Relaxed crystal structures

UAsTe (I4/mmm), relaxed in r2SCAN+rVV10:
{"group": "I4/mmm", "cell": {"a": 4.159, "c": 17.811}, "sites": [["U", "4e", 0, 0, 0.1213], ["As", "4c", 0, 0.5, 0], ["Te", "4e", 0, 0, 0.3127]]}
